Relaxed surfaces of La6HfO12 (R-3)

Miller indices refer to the conventional cell with roughly a = 10.4 Å, c = 9.9 Å. A slab's termination, or an adsorbate's site, needn't be the most stable one. Unless it was free, the lattice is the bulk crystal's, which may come from another functional.

A (31-42) slab (5 Hf, 30 La and 60 O atoms, net moment 5.9 μB), relaxed in r2SCAN with the first 29 atoms held:
95
Lattice="6.8572 0 0 -2.6684 20.238 0 0 0 25.9902" pbc="T T F"
O -0.333 12.255 11.124
O 4.822 0.369 11.221
La 4.191 16.061 11.327
O 3.26 10.376 11.474
La 0.909 14.303 11.473
La 4.327 12.333 12.285
O 1.976 16.261 12.284
La 1.045 10.575 12.431
O 3.082 6.029 12.537
O -1.288 14.382 12.634
La 4.191 8.373 12.719
O 0.345 4.413 12.764
O 3.303 2.454 12.855
O -2.485 20.224 12.873
Hf 1.047 6.399 12.995
O -1.209 10.344 13.135
O 1.911 12.811 13.117
O 1.749 8.384 13.227
La 4.761 4.425 13.271
O 0.714 18.653 13.356
O 5.87 6.768 13.453
La 1.05 2.222 13.559
La 4.625 0.464 13.705
O 4.307 16.774 13.706
O 5.692 2.422 14.516
La -1.483 18.732 14.517
La 2.092 16.974 14.663
O 4.129 12.428 14.769
O 2.428 0.542 14.867
O 5.525 5.266 6.949
O 0.718 17.83 8.037
La -0.607 19.855 8.014
O 5.652 5.647 8.11
O -1.645 13.506 8.238
La 2.969 18.045 8.238
O 3.341 1.184 8.304
La -0.518 15.638 8.266
O -1.254 9.949 8.385
O 2.548 11.934 8.395
O 3.865 15.893 8.482
O 4.002 20.044 8.626
O 2.196 7.757 8.65
Hf 3.248 13.769 8.723
La 0.049 11.813 8.862
O 1.215 14.298 8.851
La 3.349 9.734 9.195
La -0.055 8.114 9.286
O 2.092 4.039 9.487
La 3.117 6.073 10.063
O 0.966 9.921 10.08
O -0.736 19.685 10.334
La 3.226 2.062 10.431
La 0.069 4.119 10.362
O 4.637 7.891 10.407
O -0.447 16.226 10.419
O 3.301 18.171 10.469
O 4.674 4.122 10.678
O 3.323 13.898 10.664
Hf 6.799 0.015 10.802
O 0.67 1.926 10.938
O 0.804 6.418 10.893
La 0.928 18.185 11.185
La -1.502 14.85 14.806
O 1.29 6.379 15.097
O 1.425 10.872 15.052
Hf 2.152 12.783 15.189
O 4.277 8.676 15.312
O 2.96 19.138 15.326
O 2.982 14.865 15.522
O 4.314 4.906 15.583
La 2.026 8.679 15.629
La -1.132 10.735 15.559
O -0.127 16.809 15.571
O 0.162 13.351 15.656
O 1.129 2.876 15.91
La 5.834 6.725 15.927
O 0.002 8.758 16.503
La 2.149 4.684 16.705
La 5.603 3.063 16.795
La 2.045 0.984 17.128
O -1.789 18.737 17.139
O -0.102 5.04 17.34
Hf 3.035 19.266 17.267
O 2.281 12.991 17.364
O 2.418 17.142 17.508
O 6.403 0.864 17.595
O 3.348 2.848 17.605
O -1.246 11.613 17.686
La -0.056 17.398 17.724
La 3.314 14.99 17.752
O 1.071 19.529 17.753
O 3.299 7.151 17.88
La 0.033 13.181 17.976
O -1.292 15.205 17.953
O 3.426 7.532 19.042

A (10-11) slab (4 Hf, 24 La and 48 O atoms, net moment 3.5 μB), relaxed in r2SCAN:
76
Lattice="6.8572 0 0 2.0944 13.5535 0 0 0 29.6974" pbc="T T F"
O 5.066 6.271 7.404
O 4.804 7.33 8.044
O 2.133 3.284 8.905
O 3.168 10.147 8.912
La 3.105 5.29 9.05
La 4.1 12.098 9.046
O 8.818 12.752 9.539
O 0.958 5.959 9.555
La 6.919 3.79 9.844
La 7.949 10.552 9.867
O 4.608 3.886 10.13
O 5.64 10.72 10.09
La 4.202 8.638 10.601
La 3.136 1.871 10.658
O 0.701 1.952 11.123
O 1.777 8.721 11.105
O 4.136 13.073 11.141
O 3.121 6.296 11.154
Hf 7.889 6.795 11.545
Hf 6.817 0.026 11.557
O 4.825 0.534 11.726
O 5.901 7.33 11.704
O 7.186 4.82 11.979
O 8.228 11.594 11.977
La 4.716 4.956 12.461
La 5.748 11.736 12.459
O 3.239 2.979 12.577
O 4.3 9.75 12.554
O 0.172 0.622 13.516
O 1.238 7.41 13.509
La 2.108 9.796 13.546
La 1.041 3.015 13.553
La 4.562 1.416 14.143
La 5.624 8.199 14.117
O 5.649 3.485 14.223
O 6.704 10.268 14.213
O 4.443 6.114 14.434
O 5.47 12.881 14.439
O 2.414 1.884 15.264
O 3.482 8.671 15.258
O 1.208 4.513 15.475
O 2.248 11.284 15.484
La 2.295 6.582 15.554
La 3.328 13.353 15.58
La 5.816 4.983 16.144
O 5.62 0.588 16.188
O 6.685 7.376 16.181
La 6.844 11.756 16.152
O 3.618 5.019 17.121
O 4.652 11.802 17.143
La 2.141 3.042 17.236
La 3.204 9.815 17.238
O 6.528 3.179 17.718
O 7.581 9.958 17.72
O 0.956 0.668 17.993
O 2.032 7.464 17.971
Hf 6.897 7.973 18.14
Hf 5.826 1.203 18.152
O 3.736 1.703 18.544
O 6.156 6.046 18.575
O 4.816 8.478 18.557
O 7.174 12.831 18.592
La 3.721 6.127 19.04
La 4.75 12.913 19.096
O 2.249 4.113 19.568
O 3.312 10.831 19.608
La 7.86 10.999 19.83
La 6.795 4.209 19.853
O 5.9 2.039 20.142
O 6.991 8.8 20.159
La 3.753 2.708 20.647
La 4.851 9.454 20.651
O 4.725 4.714 20.793
O 5.783 11.405 20.785
O 2.054 0.668 21.653
O 1.792 1.728 22.294
